Relaxed point defects in Hf3ZrO8 (P1)

Each is one defect in a periodic cell, named by the atoms that it adds and removes. Nearby atoms may have rearranged, and its site needn't be the most stable one. Unless it was free, the lattice is the bulk crystal's, which may come from another functional.

Mo in place of one Zr atom (Hf48MoO128Zr15, atomic moments summing to 1.9 μB), relaxed in r2SCAN:
192
Lattice="10.0538 10.1398 -0.0004 -10.1103 10.1361 0.0004 10.0798 -0.0146 10.5119" pbc="T T T"
Hf -0.015 5.071 0
Hf -10.084 10.128 0.01
Hf -5.086 10.146 0.008
O 1.018 3.275 0.55
O -4.058 8.346 0.545
O 0.999 8.348 0.545
O 6.042 8.348 0.546
O -4.061 13.408 0.548
O 0.989 13.419 0.55
O 6.035 13.417 0.548
O 0.951 18.45 0.535
O -1.376 6.348 1.025
O 3.666 6.355 1.023
O -1.387 11.421 1.026
O 3.654 11.424 1.024
O 8.726 11.411 1.029
O -1.401 16.493 1.03
O 3.643 16.498 1.024
O -6.447 11.415 1.055
O -1.346 3.793 1.241
O 3.684 3.806 1.234
O -6.447 8.892 1.237
O -1.376 8.873 1.231
O 3.671 8.877 1.23
O 8.711 8.868 1.241
O -1.385 13.943 1.234
O 3.659 13.947 1.232
O 1.035 0.705 1.755
O -4.077 5.803 1.754
O 0.967 5.808 1.751
O 6.004 5.802 1.753
O -4.089 10.871 1.752
O 0.952 10.873 1.751
O 5.997 10.876 1.75
O 0.943 15.951 1.758
Hf 0.02 2.516 2.287
Hf -5.069 7.619 2.273
Hf -0.021 7.609 2.277
Hf 5.02 7.609 2.277
Hf -5.087 12.666 2.276
Hf -0.034 12.68 2.279
Hf 5.008 12.681 2.277
Hf -0.048 17.755 2.281
Zr -2.372 5.068 2.613
Zr 2.668 5.08 2.616
Zr -2.389 10.146 2.615
Zr 2.655 10.147 2.615
Zr 7.695 10.145 2.616
Zr -2.403 15.212 2.616
Zr 2.644 15.217 2.614
Mo -7.403 10.108 2.662
O 1.675 3.263 3.177
O -3.375 8.302 3.168
O 1.668 8.302 3.168
O 6.706 8.301 3.17
O -3.39 13.365 3.168
O 1.654 13.378 3.172
O 6.693 13.369 3.173
O 1.641 18.524 3.172
O 4.031 1.244 3.657
O -0.997 6.342 3.667
O 4.048 6.341 3.671
O 9.084 6.348 3.666
O -1.011 11.414 3.669
O 4.032 11.418 3.67
O 9.069 11.41 3.67
O 4.015 16.495 3.67
O 4.016 19.017 3.847
O 4.062 3.78 3.874
O -1 8.867 3.872
O 4.042 8.869 3.872
O 9.08 8.868 3.874
O -1.013 13.939 3.875
O 4.027 13.943 3.875
O 9.068 13.934 3.878
O 1.672 5.797 4.398
O 6.713 5.788 4.398
O -3.392 10.866 4.395
O 1.658 10.863 4.395
O 6.697 10.859 4.397
O 11.734 10.878 4.366
O 6.686 15.926 4.396
O 1.633 15.966 4.382
Hf 2.675 2.528 4.897
Hf -2.37 7.601 4.905
Hf 2.671 7.606 4.91
Hf 7.711 7.604 4.909
Hf -2.383 12.676 4.907
Hf 2.658 12.675 4.91
Hf 7.698 12.674 4.911
Hf 2.65 17.752 4.912
Hf -0.015 5.063 5.25
Hf 10.066 5.074 5.249
Hf 10.057 10.134 5.24
Hf 5.043 -0.003 5.256
Hf 5.024 5.061 5.253
Hf -0.03 10.134 5.251
Hf 5.011 10.135 5.253
Hf 4.999 15.206 5.254
O 6.057 3.268 5.805
O 0.998 8.339 5.802
O 6.04 8.339 5.804
O 11.084 8.339 5.797
O 0.989 13.415 5.801
O 6.026 13.409 5.805
O 11.067 13.407 5.803
O 6.003 18.473 5.794
O 3.666 6.345 6.281
O 8.707 6.346 6.28
O -1.39 11.414 6.28
O 3.652 11.417 6.286
O 8.696 11.414 6.279
O 13.739 11.416 6.275
O 3.636 16.488 6.278
O 8.678 16.484 6.279
O 3.684 3.798 6.489
O 8.727 3.801 6.488
O -1.375 8.866 6.487
O 3.669 8.866 6.489
O 8.712 8.867 6.488
O 13.749 8.869 6.479
O 3.656 13.938 6.491
O 8.696 13.936 6.492
O 6.02 0.722 7.01
O 0.963 5.793 7.01
O 6.005 5.792 7.009
O 11.047 5.798 7.005
O 0.952 10.865 7.005
O 5.989 10.865 7.01
O 11.041 10.869 6.993
O 5.976 15.934 7.011
Hf 5.036 2.533 7.534
Hf -0.023 7.601 7.534
Hf 5.018 7.6 7.536
Hf 10.058 7.602 7.535
Hf -0.034 12.67 7.535
Hf 5.005 12.672 7.539
Hf 10.046 12.671 7.533
Hf 4.992 17.739 7.535
Zr 2.668 5.067 7.871
Zr 7.708 5.066 7.873
Zr -2.381 10.138 7.875
Zr 2.656 10.138 7.872
Zr 7.692 10.137 7.872
Zr 12.735 10.141 7.869
Zr 2.636 15.204 7.874
Zr 7.682 15.207 7.873
O 6.727 3.22 8.429
O 1.667 8.293 8.424
O 6.71 8.289 8.424
O 11.749 8.297 8.421
O 1.652 13.361 8.429
O 6.694 13.364 8.428
O 11.736 13.36 8.425
O 6.681 18.43 8.424
O 9.104 1.271 8.925
O 4.044 6.337 8.926
O 9.083 6.339 8.925
O 14.125 6.339 8.923
O 4.034 11.409 8.939
O 9.071 11.405 8.923
O 14.113 11.408 8.924
O 9.057 16.476 8.927
O 9.097 3.792 9.133
O 4.042 8.86 9.131
O 9.081 8.86 9.131
O 14.124 8.863 9.125
O 4.024 13.929 9.133
O 9.069 13.93 9.133
O 14.112 13.93 9.13
O 9.055 19 9.13
O 1.663 10.847 9.644
O 11.738 10.854 9.647
O 6.712 5.784 9.652
O 11.75 5.786 9.652
O 6.694 10.849 9.654
O 16.786 10.852 9.657
O 6.684 15.92 9.654
O 11.726 15.915 9.652
Hf 7.737 2.522 10.171
Hf 2.667 7.597 10.165
Hf 7.706 7.597 10.166
Hf 12.751 7.599 10.163
Hf 2.655 12.657 10.177
Hf 7.694 12.662 10.166
Hf 12.739 12.669 10.163
Hf 7.686 17.736 10.165
Hf 5.028 5.059 10.508
Hf 15.105 5.058 10.508
Hf 10.05 10.128 10.506
Hf 15.094 10.129 10.506
Hf 10.038 15.2 10.51

Mo in place of one Zr atom (Hf48MoO128Zr15, charge +1, atomic moments summing to 0.9 μB), relaxed in r2SCAN:
192
Lattice="10.0538 10.1398 -0.0004 -10.1103 10.1361 0.0004 10.0798 -0.0146 10.5119" pbc="T T T"
Hf -5.083 10.143 0.012
O -4.074 8.346 0.549
O 0.999 8.345 0.545
O -4.062 13.399 0.547
O 6.038 13.42 0.549
O 0.95 18.462 0.533
O 1.015 3.27 0.56
O 6.045 8.343 0.55
O 0.993 13.421 0.55
O -1.375 6.349 1.022
O 3.667 6.346 1.024
O -1.387 11.42 1.024
O 3.662 11.421 1.021
O 8.771 11.413 1.031
O -1.391 16.498 1.032
O 3.645 16.506 1.025
O -6.483 11.382 1.072
O -1.355 3.799 1.24
O 3.688 3.791 1.234
O -1.38 8.871 1.23
O 3.676 8.871 1.235
O 8.717 8.874 1.236
O -1.383 13.943 1.232
O 3.661 13.948 1.231
O -6.476 8.904 1.295
O 6.007 5.798 1.75
O 0.956 10.873 1.75
O 6.013 10.882 1.746
O 0.954 15.963 1.748
O 1.115 0.717 1.779
O -4.078 5.809 1.757
O 0.967 5.801 1.754
O -4.095 10.875 1.751
Hf -0.007 2.558 2.296
Hf -5.067 7.619 2.285
Hf -0.02 7.609 2.277
Hf 5.022 7.603 2.28
Hf -5.068 12.671 2.269
Hf -0.03 12.676 2.279
Hf 5.01 12.68 2.276
Hf -0.054 17.747 2.267
Zr -2.379 5.075 2.613
Zr 2.667 5.069 2.614
Zr -2.385 10.146 2.613
Zr 2.658 10.141 2.616
Zr 7.7 10.142 2.617
Zr -2.4 15.212 2.616
Zr 2.648 15.216 2.614
Mo -7.442 10.142 2.657
O 1.704 18.579 3.115
O 1.677 3.241 3.183
O -3.376 8.306 3.175
O 1.669 8.298 3.169
O 6.715 8.302 3.168
O -3.387 13.371 3.169
O 1.652 13.386 3.176
O 6.697 13.367 3.174
O 3.959 1.228 3.589
O -0.996 6.343 3.668
O 4.05 6.326 3.668
O 9.086 6.347 3.662
O -1.016 11.413 3.668
O 4.039 11.413 3.668
O 9.096 11.406 3.671
O 4.015 16.499 3.673
O 4.071 3.755 3.881
O -1.001 8.869 3.872
O 4.046 8.86 3.878
O 9.104 8.858 3.864
O -1.01 13.938 3.874
O 4.028 13.944 3.875
O 9.073 13.932 3.87
O 4.013 19.03 3.86
O 11.77 10.818 4.336
O 1.676 5.785 4.396
O 6.716 5.791 4.397
O -3.414 10.884 4.381
O 1.659 10.865 4.392
O 6.711 10.853 4.399
O 6.687 15.928 4.396
O 1.625 15.995 4.368
Hf 2.68 2.536 4.915
Hf -2.361 7.598 4.907
Hf 2.674 7.598 4.908
Hf 7.712 7.601 4.906
Hf -2.378 12.68 4.909
Hf 2.664 12.67 4.91
Hf 7.697 12.671 4.913
Hf 2.671 17.75 4.93
Hf -0.014 5.065 5.248
Hf -0.024 10.132 5.25
Hf -0.038 15.21 5.247
Hf 5.03 5.059 5.252
Hf 5.015 10.131 5.254
Hf 10.041 10.129 5.253
Hf 5.005 15.198 5.255
Hf 5.005 20.25 5.268
O 6.063 3.271 5.811
O 1.002 8.334 5.8
O 6.046 8.336 5.807
O 11.091 8.342 5.775
O 0.998 13.42 5.804
O 6.03 13.405 5.808
O 11.063 13.395 5.794
O 6.011 18.472 5.802
O 3.669 6.339 6.279
O 8.712 6.346 6.276
O -1.389 11.41 6.276
O 3.653 11.411 6.288
O 8.692 11.41 6.283
O 13.755 11.41 6.25
O 3.64 16.483 6.279
O 8.68 16.479 6.28
O 3.681 3.789 6.485
O 8.731 3.801 6.488
O -1.371 8.862 6.488
O 3.675 8.862 6.497
O 8.722 8.87 6.482
O 13.757 8.862 6.494
O 3.661 13.934 6.493
O 8.701 13.932 6.488
O 6.024 0.718 7.016
O 0.966 5.786 7.005
O 6.005 5.789 7.008
O 11.054 5.801 7.001
O 0.954 10.865 7.006
O 5.989 10.862 7.012
O 11.055 10.873 6.971
O 5.978 15.93 7.013
Hf 5.042 2.531 7.535
Hf -0.019 7.592 7.528
Hf 5.019 7.593 7.538
Hf 10.062 7.597 7.533
Hf -0.034 12.67 7.53
Hf 5.004 12.666 7.542
Hf 10.046 12.667 7.534
Hf 4.997 17.731 7.547
Zr 2.672 5.063 7.869
Zr 7.71 5.064 7.872
Zr -2.379 10.136 7.873
Zr 2.656 10.133 7.873
Zr 7.688 10.132 7.875
Zr 12.739 10.137 7.873
Zr 2.637 15.197 7.876
Zr 7.683 15.201 7.872
O 6.73 3.216 8.433
O 1.663 8.292 8.423
O 6.705 8.291 8.429
O 11.75 8.297 8.418
O 1.648 13.358 8.436
O 6.694 13.36 8.429
O 11.737 13.358 8.421
O 6.685 18.429 8.426
O 9.106 1.267 8.921
O 4.042 6.334 8.925
O 9.084 6.339 8.922
O 14.125 6.334 8.925
O 4.03 11.405 8.949
O 9.07 11.401 8.921
O 14.116 11.404 8.917
O 9.058 16.474 8.925
O 9.097 3.789 9.135
O 9.08 8.857 9.13
O 14.126 8.858 9.132
O 4.023 13.925 9.134
O 9.071 13.926 9.13
O 14.114 13.927 9.128
O 9.057 18.998 9.129
O 4.028 8.855 9.156
O 1.653 10.851 9.648
O 11.735 10.853 9.641
O 11.724 15.915 9.647
O 6.711 5.786 9.652
O 11.75 5.785 9.651
O 6.69 10.845 9.657
O 16.795 10.848 9.662
O 6.686 15.918 9.656
Hf 7.736 2.518 10.171
Hf 2.655 7.585 10.165
Hf 7.703 7.597 10.167
Hf 12.752 7.596 10.167
Hf 2.648 12.659 10.173
Hf 7.698 12.66 10.163
Hf 12.741 12.665 10.163
Hf 7.68 17.729 10.165
Hf 5.026 5.06 10.508
Hf 10.065 5.058 10.508
Hf -0.017 10.103 10.485
Hf 10.051 10.124 10.508
Hf 15.098 10.123 10.508
Hf 4.994 15.191 10.505
Hf 10.039 15.194 10.507

Mo in place of one Zr atom (Hf24MoO64Zr7, charge +2), loosely relaxed in HSE06:
96
Lattice="-0.0023 -0.0165 10.5124 10.0809 -0.0064 5.2557 -0.0294 10.1297 5.2562" pbc="T T T"
O 1.257 0.647 1.852
Mo 2.701 0.007 2.641
O 1.665 3.224 3.192
O 3.921 1.192 3.508
O 1.769 0.623 4.343
O 6.689 0.756 4.376
O 1.643 5.783 4.355
Hf 2.668 2.522 4.924
Hf 5.019 5.058 5.251
O 1.019 3.274 5.801
O 6.078 3.304 5.82
O 0.98 8.328 5.79
O 3.743 1.269 6.226
O 8.884 1.265 6.271
O 3.675 6.391 6.27
O 3.677 3.804 6.488
O 3.614 8.973 6.68
O 1.033 0.758 6.961
O 6.091 0.76 7
O 0.991 5.83 6.979
O 6.001 5.821 7.003
Hf -0.009 2.52 7.532
Hf 5.046 2.533 7.521
Hf 10.039 2.601 7.558
Hf 5.021 7.596 7.565
Zr 2.666 5.071 7.871
Zr 7.681 5.063 7.862
O 6.719 3.238 8.44
O 1.655 3.27 8.446
O 1.714 8.481 8.371
O 6.682 8.324 8.453
O 4.049 1.257 8.911
O 9.152 1.25 8.907
O 9.059 6.33 8.909
O 4.022 6.352 8.925
O 4.041 3.798 9.125
O 9.092 3.785 9.118
O 3.999 8.898 9.175
O 6.736 0.723 9.649
O 6.697 5.796 9.637
O 1.625 5.878 9.599
O 1.648 0.741 9.657
Hf 2.674 2.526 10.151
Hf 7.724 2.517 10.167
Hf 2.685 7.599 10.195
Hf 7.7 7.569 10.165
Hf 5.052 -0.007 10.508
Hf -0.016 5.056 10.489
Hf 5.022 5.053 10.502
Hf 10.055 5.052 10.511
Hf -0.026 10.098 10.513
Hf 5.064 10.071 10.563
O 1.007 8.335 11.05
O 1.031 3.267 11.096
O 6.06 3.266 11.066
O 6.047 8.323 11.092
O 3.644 1.232 11.549
O 8.739 1.256 11.521
O 3.665 6.327 11.524
O 8.72 6.34 11.539
O 3.696 3.775 11.738
O 8.733 3.787 11.747
O 3.697 8.842 11.818
O 8.724 8.856 11.754
O 6.025 0.75 12.245
O 0.974 5.786 12.24
O 6.012 5.787 12.254
Hf 5.052 2.529 12.762
Hf 5.023 7.547 12.832
Hf 10.053 7.581 12.783
Zr 7.701 -0.015 13.107
Zr 2.648 5.009 13.107
Zr 7.698 5.043 13.135
Zr 2.649 10.105 13.145
Zr 7.718 10.113 13.143
O 6.716 3.23 13.699
O 1.618 8.315 13.684
O 6.682 8.328 13.708
O 9.07 1.236 14.146
O 4.002 6.279 14.159
O 9.052 6.323 14.163
O 4.054 3.711 14.399
O 9.08 3.77 14.399
O 9.082 8.832 14.388
O 3.981 8.825 14.481
O 6.673 5.811 14.887
Hf 7.727 2.503 15.424
Hf 2.603 7.524 15.397
Hf 7.683 7.579 15.42
O 5.998 8.348 16.343
O 8.708 6.32 16.77
O 8.721 3.785 17.009
O 8.713 8.849 16.996
Hf 10.045 7.554 18.025
O 9.046 8.834 19.633
Hf 10.033 10.043 20.938

Mo in place of one Zr atom (Hf24MoO64Zr7, charge +1, atomic moments summing to 0.9 μB), loosely relaxed in HSE06:
96
Lattice="-0.0023 -0.0165 10.5124 10.0809 -0.0064 5.2557 -0.0294 10.1297 5.2562" pbc="T T T"
O 1.131 0.727 1.77
Hf -0.007 2.548 2.292
Mo 2.661 0.004 2.656
O 1.666 3.255 3.192
O 3.941 1.217 3.578
O 1.708 0.691 4.318
O 6.694 0.754 4.377
O 1.658 5.796 4.376
Hf 2.675 2.526 4.916
Hf -0.015 5.057 5.252
Hf 5.03 5.053 5.259
O 1.02 3.275 5.808
O 6.074 3.287 5.823
O 0.979 8.323 5.791
O 3.715 1.265 6.25
O 8.807 1.262 6.275
O 3.681 6.352 6.272
O 3.686 3.792 6.5
O 3.608 8.894 6.565
O 6.056 0.742 7.001
O 1.02 0.751 6.959
O 0.992 5.826 6.993
O 6.015 5.811 7.004
Hf -0.008 2.522 7.535
Hf 5.04 2.523 7.533
Hf 5.01 7.603 7.539
Zr 2.668 5.057 7.876
Zr 7.699 5.056 7.868
O 6.711 3.237 8.443
O 1.66 3.257 8.449
O 6.693 8.316 8.437
O 1.728 8.46 8.371
O 4.046 1.261 8.929
O 9.104 1.256 8.917
O 4.026 6.346 8.918
O 9.07 6.334 8.908
O 4.036 3.792 9.141
O 9.089 3.783 9.133
O 4.02 8.884 9.124
O 1.662 0.733 9.623
O 6.707 5.79 9.644
O 1.635 5.868 9.607
O 6.717 0.713 9.651
Hf 2.675 2.513 10.17
Hf 7.722 2.513 10.166
Hf 2.694 7.593 10.184
Hf 7.71 7.582 10.158
Hf 5.031 5.043 10.51
Hf -0.011 5.056 10.502
Hf 5.036 10.093 10.53
O 1.014 8.345 11.038
O 1.029 3.281 11.081
O 6.054 3.255 11.071
O 6.042 8.333 11.068
O 8.731 1.258 11.531
O 3.675 6.327 11.522
O 8.727 6.34 11.534
O 3.636 1.221 11.578
O 3.695 3.773 11.756
O 8.733 3.787 11.755
O 3.686 8.845 11.771
O 8.717 8.853 11.759
O 0.987 5.803 12.244
O 6.022 0.732 12.257
O 6.019 5.791 12.257
Hf 5.036 2.512 12.786
Hf -0.023 7.575 12.779
Hf 5.022 7.564 12.809
Hf 10.052 7.585 12.778
Zr 7.716 -0.018 13.126
Zr 2.658 5.034 13.127
Zr 7.704 5.043 13.136
Zr 2.652 10.113 13.134
Zr 7.696 10.112 13.143
O 6.711 3.229 13.698
O 1.645 8.31 13.682
O 6.695 8.303 13.693
O 9.079 1.25 14.162
O 4.022 6.3 14.167
O 9.06 6.326 14.162
O 4.053 3.733 14.405
O 9.082 3.778 14.4
O 4.012 8.837 14.423
O 9.085 8.837 14.386
O 6.692 5.795 14.896
Hf 7.731 2.509 15.425
Hf 2.646 7.563 15.421
Hf 7.698 7.576 15.417
Hf -0.018 10.084 15.744
Hf 4.997 10.109 15.783
Hf 10.045 10.103 15.765
O 6.012 8.334 16.327
O 8.717 6.321 16.776
O 8.735 3.775 17.017
O 8.718 8.85 17
O 9.063 8.846 19.647

Mo in place of one Zr atom (Hf24MoO64Zr7, charge -1, atomic moments summing to 2.8 μB), loosely relaxed in HSE06:
96
Lattice="-0.0023 -0.0165 10.5124 10.0809 -0.0064 5.2557 -0.0294 10.1297 5.2562" pbc="T T T"
O 1.001 0.729 1.745
Hf 0.033 2.487 2.272
O 1.666 3.281 3.178
O 4.1 1.307 3.697
O 6.74 0.721 4.393
O 1.648 0.753 4.401
O 1.667 5.815 4.396
Hf 2.697 2.52 4.875
Hf 5.027 0.016 5.234
Hf -0.003 5.044 5.248
Hf 5.022 5.07 5.261
Hf 0.004 10.126 5.284
O 1.023 3.265 5.799
O 6.064 3.289 5.803
O 0.976 8.314 5.796
O 3.676 1.279 6.272
O 8.734 1.264 6.275
O 3.668 6.353 6.281
O 3.694 3.806 6.497
O 0.977 0.727 7.007
O 6.034 0.747 6.984
O 0.959 5.766 7.009
O 6.017 5.809 7.003
Hf 0.003 2.522 7.531
Hf 5.027 2.529 7.526
Hf 5 7.615 7.524
Zr 2.679 -0.002 7.861
Zr 7.716 -0.002 7.867
Zr 2.662 5.06 7.88
Zr 7.707 5.051 7.872
Mo 2.572 9.949 8.037
O 1.677 3.237 8.418
O 6.706 3.242 8.43
O 1.64 8.153 8.422
O 6.695 8.31 8.428
O 4.037 1.266 8.866
O 9.075 1.261 8.915
O 4.033 6.33 8.919
O 9.071 6.332 8.903
O 4.053 3.79 9.14
O 4.032 8.837 9.136
O 9.074 3.786 9.151
O 1.691 0.72 9.638
O 6.71 0.739 9.629
O 6.704 5.798 9.637
O 1.674 5.753 9.665
Hf 2.7 2.518 10.165
Hf 7.719 2.523 10.165
Hf 2.663 7.569 10.176
Hf 7.705 7.595 10.155
Hf 5.031 -0.006 10.512
Hf 10.067 -0.012 10.509
Hf -0.016 5.034 10.523
Hf 5.031 5.057 10.516
O 1.024 3.264 11.06
O 6.087 3.315 11.074
O 1.003 8.345 11.06
O 6.039 8.343 11.054
O 3.818 1.363 11.421
O 8.727 1.265 11.528
O 3.677 6.345 11.54
O 8.709 6.32 11.514
O 3.674 8.869 11.743
O 8.697 8.852 11.75
O 3.688 3.819 11.763
O 8.742 3.783 11.766
O 6.061 0.725 12.259
O 0.98 5.808 12.26
O 6.019 5.818 12.262
Hf 5.008 2.492 12.783
Hf -0.024 7.588 12.793
Hf 5.018 7.606 12.782
Hf 10.021 7.555 12.768
Zr 7.732 -0.015 13.138
Zr 7.69 5.03 13.126
Zr 2.672 5.071 13.143
O 6.714 3.221 13.69
O 1.659 8.299 13.686
O 6.696 8.31 13.689
O 9.095 1.263 14.172
O 4.034 6.35 14.178
O 9.057 6.313 14.166
O 4.038 3.81 14.389
O 9.082 3.778 14.402
O 9.071 8.845 14.386
O 4.03 8.864 14.383
O 6.697 5.786 14.896
Hf 7.728 2.503 15.423
Hf 2.675 7.608 15.433
Hf 7.703 7.576 15.418
O 6.037 8.319 16.32
O 8.712 6.32 16.782
O 8.744 3.768 17.024
O 8.71 8.844 17.007
O 3.656 8.881 17.008
O 9.075 8.84 19.647

Mo in place of one Zr atom (Hf24MoO64Zr7, charge -2, atomic moments summing to 1.9 μB), loosely relaxed in HSE06:
96
Lattice="-0.0023 -0.0165 10.5124 10.0809 -0.0064 5.2557 -0.0294 10.1297 5.2562" pbc="T T T"
O 0.985 0.682 1.801
Hf 0.063 2.444 2.297
O 1.663 3.34 3.171
O 4.046 1.295 3.678
O 6.726 0.724 4.388
O 1.544 0.91 4.402
O 1.679 5.822 4.409
Hf 2.683 2.559 4.873
Hf 5.002 0.022 5.229
Hf -0.002 5.042 5.241
Hf 5.022 5.076 5.262
Hf 0.02 10.123 5.313
O 1.014 3.276 5.806
O 6.06 3.285 5.796
O 0.964 8.298 5.777
O 3.66 1.303 6.257
O 8.731 1.257 6.271
O 3.67 6.36 6.286
O 3.688 3.827 6.495
O 8.752 3.77 6.53
O 0.964 0.717 7.023
O 6.028 0.758 6.978
O 0.932 5.727 7.003
O 6.024 5.79 6.999
Hf -0.005 2.525 7.532
Hf 5.013 2.542 7.52
Hf 5.016 7.616 7.515
Zr 2.673 0.004 7.856
Zr 7.702 -0.006 7.858
Zr 7.714 5.043 7.876
Zr 2.645 5.08 7.894
Mo 2.589 9.872 8.241
O 1.683 7.988 8.328
O 1.675 3.227 8.412
O 6.694 3.243 8.43
O 6.753 8.283 8.404
O 4.023 1.271 8.839
O 9.024 1.258 8.908
O 4.038 6.318 8.918
O 9.081 6.325 8.904
O 4.054 3.793 9.137
O 4.205 8.788 9.099
O 9.061 3.775 9.167
O 6.688 0.735 9.63
O 6.703 5.799 9.639
O 1.698 0.714 9.655
O 1.674 5.716 9.677
Hf 7.711 7.599 10.147
Hf 2.664 7.653 10.107
Hf 2.7 2.526 10.155
Hf 7.699 2.518 10.167
Hf 5.022 -0.011 10.525
Hf 10.07 -0.014 10.508
Hf -0.009 5.019 10.535
Hf 5.011 5.083 10.515
O 1.014 3.229 11.063
O 6.079 3.331 11.08
O 0.981 8.344 11.061
O 6.062 8.354 11.067
O 3.861 1.409 11.374
O 8.725 1.263 11.522
O 8.701 6.313 11.507
O 3.683 6.388 11.545
O 3.696 8.907 11.746
O 8.694 8.85 11.745
O 3.676 3.845 11.759
O 8.732 3.777 11.769
O 6.064 0.723 12.269
O 0.974 5.807 12.267
O 6.017 5.825 12.265
Hf 4.997 2.492 12.772
Hf 10.011 7.534 12.755
Hf -0.02 7.592 12.789
Hf 5.016 7.615 12.773
Zr 7.736 -0.018 13.141
Zr 7.681 5.02 13.124
Zr 2.68 5.115 13.135
O 6.711 3.215 13.688
O 1.675 8.291 13.676
O 6.703 8.307 13.694
O 9.089 1.266 14.17
O 9.052 6.303 14.164
O 4.05 6.363 14.193
O 4.054 3.814 14.373
O 9.078 3.774 14.408
O 9.095 8.836 14.376
O 4.031 8.873 14.386
O 6.701 5.781 14.898
Hf 7.73 2.496 15.426
Hf 2.683 7.623 15.449
Hf 7.718 7.573 15.415
O 6.048 8.312 16.314
O 8.713 6.313 16.783
O 8.701 8.841 17.002
O 3.667 8.884 17.023
O 9.095 8.846 19.647

Mo in place of one Zr atom (Hf24MoO64Zr7, charge -3, atomic moments summing to 1 μB), loosely relaxed in HSE06:
96
Lattice="-0.0023 -0.0165 10.5124 10.0809 -0.0064 5.2557 -0.0294 10.1297 5.2562" pbc="T T T"
Hf 0.026 0.002 0.043
O 0.965 0.701 1.754
Hf 0.09 2.437 2.332
O 1.676 3.408 3.161
O 4.028 1.312 3.701
O 1.483 1.129 4.297
O 6.716 0.728 4.372
O 1.683 5.841 4.429
Hf 2.718 2.623 4.868
Hf 4.987 0.036 5.209
Hf -0.004 5.046 5.253
Hf 5.033 5.098 5.281
O 1.035 3.306 5.812
O 6.065 3.297 5.801
O 0.949 8.303 5.781
O 3.651 1.317 6.249
O 8.71 1.258 6.245
O 3.665 6.365 6.302
O 3.701 3.847 6.509
O 8.764 3.759 6.555
O 1.001 0.666 6.937
O 6.01 0.761 6.971
O 0.907 5.702 7.019
O 6.02 5.801 7.018
Hf 0.006 2.48 7.479
Hf 5.013 2.547 7.53
Hf 4.974 7.639 7.535
Zr 2.679 0.007 7.858
Zr 7.705 5.025 7.888
Zr 2.631 5.101 7.911
O 1.796 7.782 8.275
O 1.682 3.195 8.392
O 6.688 3.237 8.431
O 6.717 8.291 8.416
Mo 2.377 9.836 8.36
O 4.022 1.276 8.842
O 8.994 1.232 8.857
O 9.073 6.311 8.924
O 4.076 6.308 8.952
O 4.05 3.789 9.142
O 4.117 8.819 9.115
O 9.063 3.755 9.192
O 1.685 0.711 9.631
O 6.666 0.72 9.628
O 1.709 5.627 9.723
O 6.716 5.789 9.663
Hf 2.665 7.609 10.118
Hf 2.684 2.53 10.152
Hf 7.718 2.471 10.179
Hf 7.698 7.602 10.154
Hf 0.167 9.973 10.354
Hf 5 -0.013 10.54
Hf 5.024 5.062 10.528
O 0.935 8.158 11.046
O 1.005 3.208 11.066
O 6.087 3.308 11.076
O 6.049 8.359 11.066
O 3.843 1.411 11.379
O 8.732 1.255 11.516
O 8.705 6.333 11.535
O 3.691 6.381 11.566
O 8.687 8.861 11.738
O 3.685 3.847 11.77
O 8.745 3.779 11.781
O 3.686 8.903 11.752
O 6.053 0.717 12.268
O 0.954 5.776 12.296
O 6.025 5.821 12.277
Hf 4.988 2.482 12.78
Hf 5.015 7.618 12.782
Hf 10.042 7.554 12.781
Zr 7.703 5.02 13.138
Zr 2.683 5.135 13.142
Zr 7.653 10.114 13.103
O 6.71 3.213 13.678
O 1.666 8.29 13.67
O 6.683 8.296 13.705
O 9.101 1.247 14.152
O 9.079 6.288 14.194
O 4.057 6.385 14.216
O 4.076 3.85 14.376
O 9.073 3.759 14.422
O 9.045 8.787 14.362
O 4.023 8.883 14.387
O 6.712 5.774 14.908
Hf 7.718 2.49 15.418
Hf 7.711 7.569 15.441
Hf 2.677 7.642 15.467
Hf 10.064 4.995 15.811
O 6.033 8.31 16.329
O 8.688 6.289 16.809
O 8.709 8.816 16.993
O 3.635 8.882 17.017
Hf 10.041 7.564 18.063
Zr 7.728 10.107 18.352
O 9.075 8.837 19.641
